Relaxed structures: In0.375Ga0.625As/In0.8125Ga0.1875As0.0625P0.9375 on In0.375Ga0.625As(001)

Each layer is strained to the substrate's lattice, and an alloy is one quasirandom cell.

Bulk In0.8125Ga0.1875As0.0625P0.9375, strained in its (001) plane (1 As, 3 Ga, 13 In and 15 P atoms), relaxed in r2SCAN+rVV10:
32
Lattice="8.2222 0 0 0 8.2222 0 0 0 11.616" pbc="T T T"
In 0.04 4.15 0.725
In 4.069 4.152 0.71
In 0.036 8.182 0.73
In 4.067 8.173 0.714
P 6.16 4.129 2.138
P 6.167 8.201 2.165
P 2.06 4.217 2.26
P 2.047 8.107 2.286
In 2.076 2.066 3.626
In 6.15 2.07 3.621
Ga 2.043 6.144 3.662
In 6.185 6.148 3.655
P 4.012 6.164 4.994
P 4.105 2.053 5.115
P 0.1 6.071 5.08
As 0.014 2.155 5.202
In 4.079 4.151 6.535
In 4.07 8.18 6.534
Ga 0.044 4.197 6.569
In 0.036 8.144 6.569
P 6.265 4.139 7.88
P 1.968 4.222 7.998
P 6.155 8.212 7.969
P 2.061 8.119 8.086
In 2.037 2.078 9.414
In 6.186 2.083 9.409
Ga 2.041 6.153 9.417
In 6.176 6.151 9.418
P 0.101 6.166 10.799
P 4.005 6.151 10.77
P 0.01 2.055 10.919
P 4.101 2.063 10.888

A superlattice of the two layers (26 As, 19 Ga, 29 In and 22 P atoms), relaxed in r2SCAN:
96
Lattice="8.2222 0 0 0 8.2222 0 0 0 34.8787" pbc="T T T"
Ga 0.019 4.224 0.693
Ga 4.091 4.165 0.674
Ga 4.091 8.161 0.693
In 0.018 8.128 0.767
As 6.158 4.24 2.038
As 2.063 4.212 2.081
As 2.183 8.119 2.214
As 6.039 8.099 2.17
In 2.094 2.095 3.608
In 6.123 2.097 3.551
Ga 2.105 6.121 3.617
Ga 6.116 6.123 3.608
As 8.219 6.159 4.926
As 8.205 2.047 5.088
As 4.113 6.057 5.071
As 4.126 2.164 5.213
Ga 4.113 4.144 6.617
In 8.216 4.146 6.596
In 4.113 8.19 6.614
In 8.217 8.173 6.603
As 2.155 4.127 8.086
As 6.063 4.128 8.092
As 2.052 8.218 8.206
As 6.166 8.216 8.212
Ga 2.089 2.098 9.516
Ga 6.129 2.099 9.517
Ga 2.089 6.134 9.51
Ga 6.129 6.134 9.511
As 8.22 2.179 10.845
As 8.218 6.059 10.805
As 4.112 6.163 10.922
As 4.109 2.062 10.963
Ga 4.112 4.14 12.328
Ga 8.218 4.146 12.313
Ga 4.112 8.194 12.323
In 8.215 8.208 12.276
As 2.052 4.195 13.692
As 6.167 4.184 13.708
As 2.138 8.143 13.753
As 6.079 8.155 13.771
In 2.077 2.072 15.22
Ga 2.07 6.156 15.174
Ga 6.15 6.156 15.176
In 6.141 2.073 15.27
As 0 6.169 16.534
As 4.109 6.151 16.569
As 0.022 2.047 16.787
As 4.083 2.054 16.847
In 0.021 4.184 18.247
In 4.089 4.194 18.289
In 0.019 8.14 18.264
In 4.088 8.124 18.301
P 6.175 4.135 19.707
P 6.182 8.187 19.742
P 2.046 4.245 19.79
P 2.034 8.072 19.823
In 2.07 2.064 21.131
In 6.159 2.068 21.176
Ga 2.035 6.138 21.226
In 6.192 6.142 21.232
P 4.092 2.051 22.641
P 0.104 6.067 22.646
P 4.009 6.16 22.551
As 0.029 2.156 22.739
In 4.077 4.14 24.078
Ga 0.049 4.191 24.118
In 0.039 8.151 24.111
In 4.067 8.184 24.078
P 6.268 4.133 25.42
P 1.968 4.216 25.543
P 6.159 8.213 25.509
P 2.059 8.118 25.63
In 6.198 2.082 26.948
In 2.032 2.075 26.954
Ga 2.039 6.15 26.956
In 6.187 6.149 26.957
P 4.008 6.147 28.293
P 4.105 2.064 28.404
P 0.107 6.162 28.355
P 0.015 2.056 28.47
In 4.07 4.147 29.841
In 4.069 8.177 29.834
In 0.048 4.144 29.904
In 0.044 8.184 29.9
P 6.142 4.124 31.284
P 6.146 8.205 31.298
P 2.091 4.204 31.422
P 2.079 8.118 31.434
In 2.115 2.058 32.809
In 6.1 2.063 32.762
Ga 2.085 6.151 32.794
In 6.144 6.154 32.78
P 0.1 6.092 34.121
P 4.018 6.167 34.207
As 8.207 2.141 34.29
P 4.118 2.046 34.366
